Relaxed structures from a DFT study of Pd on N's site in free-standing monolayer h-BN

They can include metastable forms and reference structures, such as a clean host or a free molecule. Learned potentials proposed many of the starting structures, and made any amorphous part.

A slab (B81N80Pd, charge +2, net moment 1 μB), relaxed in r2SCAN+rVV10:
162
Lattice="22.4948 0 0 -11.2474 19.4811 0 0 0 16" pbc="T T F"
N 11.248 3.607 6.95
N 9.998 5.772 6.934
N 12.497 5.772 6.934
B 8.748 6.494 6.95
B 11.248 6.495 6.923
B 13.747 6.494 6.95
N 8.748 7.937 6.934
N 11.248 7.937 6.916
N 13.747 7.937 6.934
B 9.999 8.658 6.922
B 12.496 8.658 6.922
N 7.498 10.101 6.949
N 9.998 10.101 6.933
N 12.497 10.101 6.933
N 14.997 10.101 6.949
B 11.248 10.823 6.949
B 9.998 0 6.993
B 12.497 0 6.994
N 9.998 1.443 6.984
N 12.498 1.443 6.985
B 8.749 2.165 7.012
B 11.248 2.166 6.968
B 13.746 2.165 7.013
N 8.748 3.608 6.991
N 13.747 3.608 6.992
B 7.501 4.332 7.03
B 9.999 4.329 6.953
B 12.496 4.329 6.954
B 14.994 4.332 7.031
N 7.499 5.772 6.997
N 14.997 5.772 6.998
B 6.252 6.495 7.029
B 16.243 6.495 7.03
N 6.249 7.937 6.991
N 16.246 7.937 6.991
B -5 8.659 7.012
B 5 8.659 7.011
B 7.499 8.659 6.952
B 14.996 8.659 6.953
N -4.999 10.101 6.983
N -2.499 10.1 7.023
N 0 10.099 7.042
N 2.499 10.1 7.022
N 4.999 10.101 6.983
B -6.249 10.822 6.967
B -3.749 10.823 6.993
B -1.249 10.822 7.014
B 1.249 10.822 7.014
B 3.749 10.823 6.992
B 6.25 10.822 6.967
B 8.747 10.822 6.953
B 13.748 10.822 6.952
N -6.249 12.266 6.984
N -3.749 12.266 6.981
N -1.25 12.265 6.983
N 1.25 12.265 6.983
N 3.75 12.266 6.981
N 6.249 12.266 6.984
N 8.748 12.266 6.991
N 11.248 12.266 6.997
N 13.747 12.266 6.991
B -7.498 12.986 7.012
B -4.998 12.987 6.993
B -2.5 12.987 6.98
B 0 12.988 6.976
B 2.501 12.987 6.98
B 4.998 12.987 6.993
B 7.498 12.986 7.012
B 9.999 12.984 7.03
B 12.497 12.984 7.03
N -5 14.431 7.023
N -2.5 14.431 6.983
N 0 14.43 6.968
N 2.501 14.431 6.984
N 5 14.431 7.024
B -3.75 15.153 7.015
B -1.249 15.152 6.976
B 1.249 15.152 6.977
B 3.75 15.153 7.015
N -3.751 16.596 7.043
N -1.25 16.595 6.984
N 1.251 16.595 6.984
N 3.752 16.596 7.044
B -2.501 17.317 7.015
B 0 17.318 6.981
B 2.501 17.317 7.016
N -2.501 18.76 7.024
N 0 18.76 6.982
N 2.501 18.76 7.024
B 7.499 0.001 7.079
B 14.996 0.001 7.08
N 7.499 1.444 7.073
N 14.996 1.444 7.075
B 6.258 2.167 7.143
B 16.237 2.167 7.144
N 6.251 3.609 7.115
N 16.244 3.609 7.116
N 5.001 5.773 7.114
N 17.494 5.773 7.116
B 3.756 6.5 7.142
B 18.739 6.5 7.143
N -3.75 7.937 7.073
N -1.25 7.934 7.144
N 1.25 7.934 7.144
N 3.75 7.937 7.072
B -2.501 8.658 7.078
B 0 8.66 7.11
B 2.501 8.658 7.077
N -7.498 14.429 7.074
N 7.499 14.429 7.074
N 9.998 14.428 7.115
N 12.497 14.428 7.115
B 8.746 15.143 7.143
B 13.75 15.143 7.143
B -6.249 15.151 7.079
B 6.25 15.151 7.079
N -6.25 16.596 7.145
N 6.251 16.596 7.145
B -4.997 17.316 7.111
B 4.998 17.316 7.112
N -5.001 18.761 7.145
N 5.001 18.761 7.146
B 5.006 0 7.248
B 17.489 0 7.249
B 5.009 4.335 7.178
B 17.486 4.335 7.179
B -1.253 6.5 7.248
B 1.253 6.5 7.247
B 11.248 15.14 7.179
B -7.495 17.311 7.248
B 7.495 17.311 7.249
N 5.007 1.444 7.253
N 17.489 1.444 7.254
N 3.758 3.612 7.321
N 18.738 3.612 7.322
N -2.504 5.778 7.253
N 0 5.771 7.341
N 2.505 5.778 7.252
N -8.745 16.588 7.253
N 8.745 16.588 7.253
N 11.248 16.586 7.321
N -7.499 18.76 7.341
N 7.499 18.76 7.342
B 3.78 2.174 7.377
B 18.715 2.174 7.377
B 2.523 4.351 7.377
B 19.972 4.351 7.377
B 9.991 17.285 7.377
B 12.505 17.285 7.377
B 0 4.353 7.527
B -8.727 19.469 7.527
B 8.728 19.469 7.527
N 2.528 1.445 7.591
N 19.967 1.445 7.591
N -1.265 3.631 7.591
N 1.266 3.631 7.591
N -9.985 18.734 7.59
N 9.986 18.734 7.59
B 1.382 2.241 7.845
B 21.113 2.241 7.845
B 11.248 19.328 7.844
Pd 0 1.443 9.084

A slab (B81N80Pd, charge +1), relaxed in r2SCAN+rVV10:
162
Lattice="22.4948 0 0 -11.2474 19.4811 0 0 0 16" pbc="T T F"
N 9.998 1.444 7.045
N 12.497 1.444 7.044
B 11.248 2.166 7.037
N 8.749 3.609 7.047
N 11.248 3.608 7.029
N 13.746 3.608 7.045
B 10 4.331 7.031
B 12.496 4.331 7.029
N 7.5 5.773 7.049
N 9.998 5.773 7.025
N 12.497 5.773 7.022
N 14.996 5.773 7.047
B 8.751 6.495 7.03
B 11.248 6.495 7.019
B 13.745 6.495 7.027
N 6.25 7.937 7.045
N 8.749 7.937 7.024
N 11.248 7.937 7.018
N 13.747 7.937 7.022
N 16.246 7.937 7.044
B 7.501 8.659 7.03
B 9.999 8.658 7.02
B 12.497 8.658 7.019
B 14.995 8.659 7.029
N -4.999 10.101 7.043
N 5 10.101 7.043
N 7.499 10.101 7.029
N 9.998 10.101 7.024
N 12.497 10.101 7.024
N 14.996 10.101 7.028
B -6.249 10.822 7.036
B -3.75 10.823 7.05
B 3.751 10.823 7.05
B 6.25 10.822 7.036
B 8.749 10.82 7.031
B 11.248 10.82 7.031
B 13.747 10.82 7.031
N -6.249 12.265 7.044
N -3.749 12.265 7.047
N 3.75 12.266 7.046
N 6.249 12.265 7.045
N 8.748 12.265 7.048
N 13.747 12.265 7.047
B -2.499 12.987 7.049
B 0 12.987 7.048
B 2.5 12.987 7.048
N 0 14.43 7.045
B -1.249 15.152 7.049
B 1.25 15.152 7.049
B 0 17.317 7.05
N 0 18.76 7.048
B 7.502 0.001 7.091
B 9.999 0.001 7.052
B 12.497 0.001 7.052
B 14.993 0.001 7.099
N 7.5 1.444 7.084
N 14.995 1.444 7.091
B 6.26 2.168 7.12
B 8.752 2.167 7.056
B 13.743 2.167 7.057
B 16.235 2.168 7.134
N 6.251 3.609 7.103
N 16.244 3.609 7.113
B 5.011 4.336 7.143
B 7.504 4.332 7.063
B 14.991 4.332 7.064
N 5.002 5.774 7.104
N 17.494 5.774 7.111
B 3.758 6.501 7.123
B 6.254 6.497 7.062
B 16.241 6.497 7.063
B 18.737 6.501 7.129
N -3.75 7.938 7.087
N -1.25 7.934 7.135
N 1.25 7.934 7.133
N 3.751 7.938 7.085
B -5.002 8.661 7.055
B -2.502 8.661 7.094
B 0 8.661 7.116
B 2.502 8.661 7.092
B 5.003 8.661 7.055
N -2.499 10.1 7.066
N 0 10.099 7.079
N 2.5 10.1 7.066
B -1.25 10.823 7.065
B 1.25 10.823 7.064
N -1.25 12.265 7.051
N 1.25 12.265 7.051
N 11.248 12.264 7.051
B -7.498 12.983 7.056
B -4.999 12.986 7.05
B 4.999 12.986 7.051
B 7.498 12.983 7.058
B 9.998 12.981 7.067
B 12.498 12.981 7.065
N -7.498 14.428 7.086
N -5 14.431 7.066
N -2.5 14.431 7.051
N 2.501 14.431 7.051
N 5 14.431 7.068
N 7.498 14.428 7.092
N 9.998 14.427 7.112
N 12.497 14.427 7.109
B -6.247 15.149 7.091
B 6.248 15.149 7.099
B 8.746 15.14 7.132
B 13.749 15.14 7.124
B -3.749 15.151 7.064
B 3.749 15.151 7.067
N -6.25 16.596 7.128
N -3.751 16.596 7.078
N -1.25 16.596 7.052
N 1.251 16.596 7.052
N 3.751 16.596 7.082
N 6.251 16.596 7.142
B -4.996 17.315 7.111
B -2.498 17.317 7.065
B 2.499 17.317 7.067
B 4.997 17.315 7.123
N -5.001 18.761 7.127
N -2.5 18.761 7.066
N 2.501 18.761 7.068
N 5.001 18.761 7.142
B 5.007 0 7.192
B 17.487 0 7.216
N 5.005 1.444 7.189
N 17.489 1.444 7.214
N 3.756 3.611 7.244
B 17.484 4.336 7.156
N -2.503 5.777 7.206
N 2.504 5.777 7.196
B -1.254 6.501 7.206
B 1.254 6.501 7.201
B 11.248 15.138 7.151
N -8.746 16.589 7.195
N 8.746 16.589 7.209
B -7.494 17.309 7.195
B 7.494 17.309 7.213
B 3.78 2.174 7.29
B 18.715 2.174 7.316
N 18.739 3.612 7.265
B 2.523 4.351 7.295
B 19.972 4.351 7.311
N 0 5.77 7.276
N 11.248 16.587 7.255
B 9.99 17.285 7.307
B 12.505 17.285 7.297
N -7.5 18.761 7.263
N 7.5 18.761 7.289
B 0 4.352 7.441
B -8.728 19.47 7.428
N 2.525 1.445 7.483
N 19.97 1.445 7.509
N -1.263 3.629 7.504
N 1.264 3.629 7.491
N -9.986 18.738 7.487
N 9.987 18.737 7.5
B 8.728 19.47 7.451
B 1.382 2.24 7.737
B 11.249 19.33 7.742
B 21.116 2.24 7.752
Pd 0.008 1.441 8.982

A slab (B81N80Pd, net moment 1 μB), relaxed in r2SCAN+rVV10:
162
Lattice="22.4948 0 0 -11.2474 19.4811 0 0 0 16" pbc="T T F"
B 9.998 0 7.049
B 12.498 0 7.049
N 9.998 1.443 7.05
N 12.498 1.443 7.049
B 11.248 2.165 7.048
N 11.248 3.608 7.048
N 9.998 5.772 7.048
N 12.498 5.772 7.048
B 11.248 6.494 7.046
N 8.748 7.937 7.046
N 11.248 7.937 7.044
N 13.747 7.937 7.046
B 7.498 8.658 7.046
B 9.998 8.658 7.044
B 12.497 8.658 7.044
B 14.997 8.658 7.045
N -4.999 10.101 7.042
N -2.499 10.101 7.047
N 2.5 10.101 7.048
N 4.999 10.101 7.043
N 7.499 10.101 7.042
N 9.998 10.102 7.044
N 12.497 10.102 7.044
N 14.997 10.101 7.042
B -6.248 10.823 7.041
B -3.749 10.822 7.042
B -1.249 10.822 7.046
B 1.25 10.822 7.046
B 3.749 10.822 7.043
B 6.249 10.823 7.041
B 8.748 10.823 7.044
B 11.248 10.823 7.047
B 13.747 10.823 7.044
N -6.248 12.266 7.042
N -3.749 12.266 7.039
N -1.25 12.265 7.04
N 1.25 12.265 7.04
N 3.749 12.266 7.04
N 6.249 12.266 7.042
N 8.748 12.266 7.05
N 13.747 12.266 7.05
B -4.999 12.987 7.043
B -2.499 12.987 7.04
B 0 12.987 7.04
B 2.5 12.987 7.04
B 4.999 12.987 7.043
N -4.999 14.431 7.049
N -2.499 14.43 7.042
N 0 14.43 7.04
N 2.5 14.43 7.041
N 4.999 14.431 7.049
B -3.749 15.152 7.048
B -1.25 15.152 7.042
B 1.25 15.152 7.042
B 3.75 15.152 7.048
N -1.25 16.595 7.044
N 1.25 16.595 7.044
B 0 17.317 7.044
N 0 18.76 7.046
B 4.999 0 7.143
B 7.498 0 7.071
B 14.997 0 7.07
B 17.496 0 7.141
N 4.999 1.443 7.147
N 7.498 1.443 7.072
N 14.997 1.443 7.071
N 17.496 1.443 7.146
B 6.249 2.165 7.102
B 8.748 2.165 7.058
B 13.747 2.165 7.058
B 16.246 2.164 7.101
N 6.248 3.607 7.097
N 8.748 3.608 7.057
N 13.748 3.608 7.057
N 16.247 3.607 7.096
B 4.999 4.329 7.128
B 7.498 4.329 7.07
B 9.998 4.329 7.05
B 12.498 4.329 7.05
B 14.997 4.329 7.069
B 17.496 4.329 7.127
N -2.499 5.772 7.144
N 2.499 5.772 7.145
N 4.999 5.771 7.094
N 7.498 5.772 7.061
N 14.997 5.772 7.061
N 17.497 5.771 7.094
B -3.749 6.493 7.098
B -1.249 6.494 7.139
B 1.25 6.494 7.14
B 3.749 6.493 7.099
B 6.249 6.493 7.068
B 8.748 6.494 7.051
B 13.747 6.494 7.051
B 16.247 6.493 7.067
N -3.749 7.936 7.066
N -1.249 7.935 7.086
N 1.25 7.936 7.086
N 3.749 7.936 7.067
N 6.249 7.936 7.052
N 16.247 7.936 7.052
B -4.998 8.658 7.052
B -2.499 8.658 7.065
B 0 8.658 7.074
B 2.5 8.658 7.066
B 4.999 8.658 7.053
N 0 10.1 7.052
N 11.248 12.267 7.056
B -7.498 12.988 7.051
B 7.499 12.988 7.051
B 9.998 12.988 7.064
B 12.497 12.988 7.064
N -7.498 14.431 7.066
N 7.499 14.431 7.066
N 9.998 14.431 7.09
N 12.497 14.431 7.091
B -8.748 15.152 7.097
B -6.249 15.152 7.066
B 6.249 15.152 7.066
B 8.748 15.152 7.096
B 11.248 15.153 7.123
N -8.747 16.595 7.143
N -6.249 16.596 7.088
N -3.749 16.595 7.056
N 3.75 16.595 7.055
N 6.249 16.596 7.087
N 8.748 16.595 7.142
B -7.498 17.317 7.141
B -4.999 17.317 7.078
B -2.499 17.317 7.051
B 2.5 17.317 7.05
B 4.999 17.317 7.077
B 7.498 17.316 7.139
N -4.999 18.76 7.091
N -2.5 18.76 7.054
N 2.5 18.76 7.053
N 5 18.76 7.089
B 3.754 2.165 7.235
B 18.741 2.165 7.233
N 3.75 3.608 7.205
N 18.746 3.608 7.203
B -2.502 4.333 7.232
B 2.502 4.333 7.234
N 0 5.771 7.189
N 11.248 16.595 7.2
B -9.995 17.313 7.231
B 9.996 17.313 7.23
N -7.498 18.76 7.191
N 7.499 18.76 7.189
B 0 4.336 7.324
B -8.741 19.478 7.326
B 8.742 19.477 7.323
N 2.509 1.441 7.38
N 19.987 1.44 7.376
N -1.252 3.616 7.376
N 1.253 3.616 7.378
N -9.992 18.753 7.375
N 9.991 18.753 7.374
B 1.31 2.199 7.638
B 21.186 2.198 7.634
B 11.247 19.414 7.632
Pd -0.002 1.442 8.961

A slab (B81N80Pd, charge +1), relaxed in HSE06:
162
Lattice="22.4557 0 0 -11.2278 19.4472 0 0 0 16" pbc="T T F"
B 9.981 0.001 7.024
B 12.475 0.001 7.029
N 9.98 1.441 7.015
N 12.476 1.441 7.019
B 8.736 2.163 7.032
B 11.228 2.162 7.004
B 13.72 2.163 7.037
N 8.733 3.602 7.016
N 11.228 3.602 6.989
N 13.723 3.602 7.018
B 7.49 4.324 7.042
B 9.982 4.323 6.989
B 12.474 4.323 6.989
B 14.966 4.324 7.043
N 7.486 5.763 7.018
N 9.981 5.762 6.973
N 12.475 5.762 6.971
N 14.97 5.762 7.015
B 6.243 6.485 7.043
B 8.735 6.484 6.984
B 11.228 6.483 6.963
B 13.721 6.484 6.98
B 16.213 6.485 7.037
N 6.238 7.923 7.017
N 8.733 7.923 6.973
N 11.228 7.923 6.955
N 13.723 7.923 6.966
N 16.217 7.923 7.006
B -4.993 8.645 7.022
B 4.993 8.645 7.034
B 7.487 8.644 6.989
B 9.981 8.643 6.963
B 12.475 8.643 6.958
B 14.969 8.644 6.979
N -4.991 10.083 7.002
N -2.495 10.082 7.036
N 2.495 10.082 7.045
N 4.991 10.083 7.017
N 7.486 10.084 6.99
N 9.98 10.084 6.972
N 12.475 10.084 6.966
N 14.97 10.084 6.976
B -6.239 10.803 6.989
B -3.743 10.804 7.011
B -1.248 10.804 7.035
B 1.248 10.804 7.04
B 3.744 10.804 7.026
B 6.239 10.803 7.006
B 8.733 10.802 6.989
B 11.228 10.802 6.98
B 13.722 10.802 6.978
N -6.238 12.244 7.001
N -3.743 12.244 7.005
N -1.248 12.243 7.015
N 1.248 12.243 7.022
N 3.743 12.244 7.022
N 6.238 12.244 7.02
N 8.733 12.244 7.018
N 11.228 12.244 7.015
N 13.722 12.244 7.006
B -7.485 12.961 7.021
B -4.991 12.964 7.011
B -2.495 12.965 7.01
B 0 12.965 7.016
B 2.495 12.965 7.022
B 4.991 12.964 7.03
B 7.485 12.961 7.037
B 9.98 12.959 7.043
B 12.475 12.959 7.036
N -4.992 14.406 7.034
N -2.496 14.406 7.014
N 0 14.405 7.013
N 2.496 14.406 7.028
B -3.743 15.125 7.033
B -1.248 15.126 7.015
B 1.248 15.126 7.022
B 3.743 15.125 7.05
N -1.248 16.567 7.021
N 1.248 16.567 7.027
B -2.495 17.287 7.039
B 0 17.287 7.021
B 2.495 17.287 7.05
N -2.497 18.728 7.044
N 0 18.728 7.02
B 7.488 0.001 7.082
B 14.968 0.001 7.092
N 7.486 1.442 7.076
N 14.97 1.442 7.084
B 6.248 2.164 7.13
B 16.208 2.164 7.136
N 6.24 3.603 7.107
N 16.216 3.603 7.109
N 4.992 5.763 7.107
N 17.464 5.763 7.103
B 3.751 6.489 7.131
B 18.705 6.489 7.126
N -3.744 7.923 7.069
N -1.248 7.919 7.131
N 1.248 7.92 7.134
N 3.744 7.923 7.078
B -2.497 8.645 7.076
B 0 8.645 7.107
B 2.497 8.645 7.084
N 0 10.081 7.057
N -7.486 14.404 7.068
N 4.992 14.406 7.054
N 7.486 14.404 7.084
N 9.981 14.403 7.109
N 12.475 14.403 7.103
B -6.237 15.123 7.075
B 6.237 15.123 7.093
B 8.731 15.115 7.136
B 13.725 15.116 7.125
N -6.241 16.568 7.129
N -3.745 16.568 7.055
N 3.745 16.567 7.071
N 6.24 16.568 7.146
B -4.989 17.286 7.106
B 4.988 17.285 7.121
N -4.993 18.729 7.133
N 2.497 18.728 7.053
N 4.993 18.729 7.146
B 4.998 0 7.22
B 17.458 0 7.231
N 4.996 1.442 7.223
N 17.46 1.442 7.23
B 5.001 4.328 7.16
B 17.454 4.328 7.159
N -2.499 5.766 7.221
N 2.499 5.766 7.224
B -1.251 6.489 7.219
B 1.252 6.489 7.221
B 11.228 15.113 7.159
N -8.731 16.561 7.22
N 8.731 16.56 7.23
B -7.482 17.28 7.218
B 7.481 17.28 7.231
B 3.772 2.17 7.336
B 18.684 2.17 7.34
N 3.749 3.605 7.284
N 18.707 3.605 7.285
B 2.518 4.343 7.336
B 19.938 4.342 7.335
N 0 5.759 7.305
N 11.228 16.559 7.285
B 9.974 17.256 7.34
B 12.482 17.257 7.335
N -7.487 18.728 7.304
N 7.487 18.728 7.315
N 2.519 1.443 7.539
N 19.937 1.443 7.543
N -1.261 3.621 7.539
N 1.262 3.621 7.539
B 0 4.344 7.478
N -9.97 18.705 7.54
N 9.97 18.705 7.544
B -8.713 19.436 7.478
B 8.714 19.436 7.485
B 1.372 2.233 7.781
B 21.084 2.233 7.782
B 11.228 19.304 7.783
Pd 0.001 1.441 9.045

A slab (B81N80Pd, net moment 1 μB), relaxed in HSE06:
162
Lattice="22.4557 0 0 -11.2278 19.4472 0 0 0 16" pbc="T T F"
B 9.98 0 7.019
B 12.476 0 7.018
N 9.98 1.441 7.02
N 12.476 1.441 7.02
B 8.732 2.161 7.036
B 11.228 2.161 7.017
B 13.724 2.161 7.037
N 8.732 3.601 7.031
N 11.228 3.601 7.014
N 13.724 3.601 7.033
B 9.98 4.321 7.016
B 12.476 4.321 7.018
N 7.484 5.761 7.034
N 9.98 5.762 7.009
N 12.476 5.762 7.012
N 14.972 5.762 7.04
B 6.237 6.481 7.045
B 8.732 6.482 7.014
B 11.228 6.482 7.006
B 13.724 6.482 7.019
N 3.742 7.921 7.05
N 6.237 7.922 7.021
N 8.732 7.923 7.005
N 11.228 7.923 7.001
N 13.723 7.923 7.011
N 16.219 7.922 7.031
B -4.989 8.642 7.034
B 2.495 8.642 7.048
B 4.989 8.642 7.024
B 7.485 8.643 7.007
B 9.98 8.643 7.001
B 12.476 8.643 7.005
B 14.971 8.643 7.016
N -4.99 10.083 7.017
N -2.495 10.082 7.024
N 0 10.082 7.026
N 2.495 10.082 7.017
N 4.99 10.083 7.006
N 7.485 10.084 7.001
N 9.98 10.084 7.004
N 12.475 10.084 7.008
N 14.971 10.084 7.011
B -6.238 10.804 7.014
B -3.742 10.803 7.015
B -1.247 10.803 7.016
B 1.248 10.803 7.013
B 3.742 10.803 7.005
B 6.238 10.804 7.003
B 8.733 10.805 7.007
B 11.228 10.805 7.013
B 13.723 10.805 7.014
N -6.238 12.245 7.017
N -3.743 12.244 7.008
N -1.248 12.244 7.002
N 1.248 12.244 6.998
N 3.743 12.244 6.998
N 6.238 12.245 7.006
N 8.733 12.246 7.021
N 11.228 12.246 7.032
N 13.723 12.246 7.028
B -7.486 12.966 7.033
B -4.99 12.965 7.016
B -2.495 12.965 7.004
B 0 12.964 6.997
B 2.495 12.965 6.997
B 4.991 12.965 7.006
B 7.486 12.966 7.024
B 9.981 12.966 7.044
B 12.475 12.966 7.047
N -4.991 14.406 7.027
N -2.495 14.405 7.005
N 0 14.405 6.995
N 2.496 14.405 6.998
N 4.991 14.406 7.018
N 7.486 14.407 7.05
B -3.743 15.126 7.021
B -1.248 15.126 7.001
B 1.248 15.126 6.998
B 3.743 15.126 7.014
B 6.239 15.127 7.048
N -3.744 16.567 7.034
N -1.248 16.566 7.006
N 1.248 16.566 7.003
N 3.744 16.567 7.028
B -2.496 17.287 7.022
B 0 17.287 7.006
B 2.496 17.287 7.019
N -2.496 18.727 7.029
N 0 18.727 7.01
N 2.496 18.727 7.027
B 7.484 0 7.058
B 14.972 0 7.057
N 7.484 1.441 7.061
N 14.972 1.441 7.061
B 6.236 2.16 7.101
B 16.22 2.16 7.103
N 6.236 3.601 7.091
N 16.22 3.601 7.095
B 4.989 4.321 7.13
B 7.484 4.321 7.05
B 14.972 4.321 7.054
B 17.467 4.321 7.134
N 4.989 5.761 7.087
N 17.467 5.761 7.094
B -3.741 6.481 7.101
B 1.247 6.482 7.148
B 3.741 6.481 7.094
B 16.219 6.481 7.053
N -3.742 7.921 7.058
N -1.247 7.921 7.084
N 1.247 7.921 7.08
B -2.494 8.642 7.054
B 0 8.642 7.063
N -7.486 14.407 7.058
N 9.981 14.407 7.086
N 12.475 14.407 7.089
B -8.733 15.127 7.099
B -6.238 15.127 7.056
B 8.733 15.127 7.094
B 11.228 15.128 7.128
N -6.239 16.567 7.088
N 6.239 16.567 7.082
B -4.991 17.287 7.071
B 4.991 17.287 7.065
B 7.485 17.287 7.149
N -4.992 18.727 7.089
N 4.992 18.727 7.086
B 4.99 0 7.154
B 17.466 0 7.153
N 4.989 1.44 7.16
N 17.467 1.44 7.161
N 3.742 3.601 7.219
N 18.714 3.601 7.222
N -2.494 5.761 7.159
N 0 5.761 7.208
N 2.494 5.761 7.155
B -1.247 6.482 7.151
N -8.733 16.568 7.158
N 8.733 16.568 7.155
N 11.228 16.567 7.218
B -7.485 17.287 7.153
N -7.486 18.727 7.211
N 7.486 18.727 7.209
B 3.745 2.16 7.254
B 18.711 2.16 7.255
B -2.496 4.323 7.254
B 0 4.328 7.348
B 2.496 4.323 7.251
B -9.979 17.285 7.252
B 9.979 17.285 7.251
B -8.727 19.444 7.35
B 8.727 19.444 7.349
N 2.501 1.439 7.404
N 19.955 1.438 7.404
N -1.249 3.607 7.403
N 1.249 3.607 7.402
N -9.976 18.723 7.402
N 9.976 18.723 7.402
B 1.298 2.19 7.657
B 21.158 2.19 7.656
B 11.228 19.389 7.654
Pd 0 1.44 9.005

A slab (B81N80Pd, charge -1), relaxed in r2SCAN+rVV10:
162
Lattice="22.4948 0 0 -11.2474 19.4811 0 0 0 16" pbc="T T F"
B 7.493 -0.001 7.031
B 9.996 0 6.998
B 12.499 0 6.999
B 15.002 -0.001 7.034
N 7.493 1.442 7.046
N 9.996 1.443 7.013
N 12.499 1.443 7.014
N 15.002 1.442 7.049
B 8.741 2.162 7.034
B 11.248 2.163 7.018
B 13.754 2.162 7.036
N 8.745 3.606 7.044
N 11.248 3.607 7.03
N 13.751 3.606 7.046
B 9.995 4.327 7.038
B 12.5 4.327 7.039
N 9.997 5.771 7.042
N 12.499 5.771 7.043
B 8.744 6.491 7.048
B 11.248 6.492 7.042
B 13.752 6.491 7.049
N -3.745 7.932 7.045
N -1.249 7.937 7.045
N 1.249 7.937 7.044
N 3.745 7.932 7.044
N 6.246 7.934 7.044
N 8.747 7.936 7.043
N 11.248 7.937 7.043
N 13.749 7.936 7.044
N 16.25 7.934 7.045
B -4.993 8.653 7.034
B -2.496 8.654 7.028
B 0 8.654 7.026
B 2.496 8.654 7.028
B 4.994 8.653 7.033
B 7.495 8.657 7.039
B 9.997 8.659 7.043
B 12.499 8.659 7.043
B 15.001 8.657 7.04
N -4.997 10.1 7.014
N -2.499 10.101 6.998
N 0 10.101 6.992
N 2.499 10.101 6.998
N 4.998 10.1 7.013
N 7.498 10.102 7.031
N 9.998 10.103 7.044
N 12.498 10.103 7.045
N 14.998 10.102 7.032
B -6.247 10.824 7.02
B -3.748 10.821 6.998
B -1.249 10.821 6.985
B 1.249 10.821 6.984
B 3.748 10.821 6.998
B 6.247 10.824 7.019
B 8.748 10.827 7.041
B 13.748 10.827 7.041
N -6.249 12.268 7.015
N -3.749 12.266 6.985
N -1.249 12.266 6.967
N 1.25 12.266 6.967
N 3.749 12.266 6.985
N 6.249 12.268 7.015
N 8.749 12.27 7.048
N 13.746 12.27 7.047
B -7.499 12.995 7.037
B -4.999 12.989 6.999
B -2.499 12.987 6.972
B 0 12.987 6.962
B 2.5 12.987 6.972
B 5 12.989 7
B 7.5 12.995 7.038
N -7.5 14.436 7.049
N -4.999 14.431 7.001
N -2.499 14.43 6.968
N 0 14.43 6.957
N 2.5 14.43 6.969
N 4.999 14.431 7.002
B -6.25 15.157 7.033
B -3.75 15.153 6.987
B -1.25 15.152 6.963
B 1.25 15.152 6.964
B 3.751 15.153 6.989
B 6.251 15.157 7.034
N -6.248 16.596 7.05
N -3.748 16.595 6.996
N -1.249 16.595 6.968
N 1.25 16.595 6.969
N 3.749 16.595 6.998
B -5.001 17.318 7.031
B -2.501 17.317 6.987
B 0 17.317 6.973
B 2.501 17.317 6.988
B 5.002 17.318 7.034
N -4.999 18.759 7.049
N -2.5 18.759 7
N 0 18.76 6.985
N 2.5 18.759 7.002
B 4.992 -0.001 7.104
B 17.504 -0.001 7.108
N 4.988 1.44 7.12
N 17.508 1.44 7.124
B 6.233 2.16 7.086
B 16.262 2.16 7.089
N 6.241 3.604 7.093
N 16.254 3.604 7.096
B 4.981 4.319 7.125
B 7.489 4.324 7.066
B 15.007 4.324 7.068
B 17.514 4.319 7.128
N -2.491 5.763 7.118
N 0 5.774 7.136
N 2.491 5.763 7.116
N 4.992 5.767 7.092
N 7.494 5.77 7.06
N 15.001 5.77 7.062
N 17.503 5.767 7.094
B -3.737 6.482 7.086
B -1.245 6.487 7.1
B 1.245 6.487 7.099
B 3.737 6.482 7.084
B 6.24 6.488 7.065
B 16.256 6.488 7.067
B 11.248 10.828 7.051
N 11.248 12.271 7.064
B 9.999 12.999 7.07
B 12.497 12.999 7.069
N 7.5 14.436 7.051
N 9.999 14.439 7.098
N 12.496 14.439 7.097
B -8.751 15.169 7.089
B 8.752 15.169 7.091
B 11.248 15.173 7.13
N -8.751 16.607 7.123
N 6.248 16.596 7.053
N 8.752 16.607 7.125
B -7.501 17.324 7.106
B 7.502 17.324 7.108
N -7.495 18.758 7.141
N 4.999 18.759 7.052
N 7.496 18.758 7.145
B 2.496 0.002 7.243
B 20 0.002 7.246
B 3.718 2.153 7.198
B 18.777 2.153 7.201
N 3.738 3.601 7.187
N 18.757 3.601 7.19
B -2.473 4.307 7.197
B 0 4.324 7.239
B 2.474 4.307 7.195
N 11.248 16.608 7.191
B -10.003 17.35 7.2
B 10.004 17.35 7.201
N 2.482 1.434 7.292
N 20.014 1.434 7.295
N -1.232 3.595 7.29
N 1.232 3.595 7.289
N -9.999 18.781 7.292
N 9.999 18.781 7.294
B 0.001 0.066 7.523
B -1.196 2.133 7.528
B 1.196 2.133 7.526
Pd 0.001 1.445 9.043
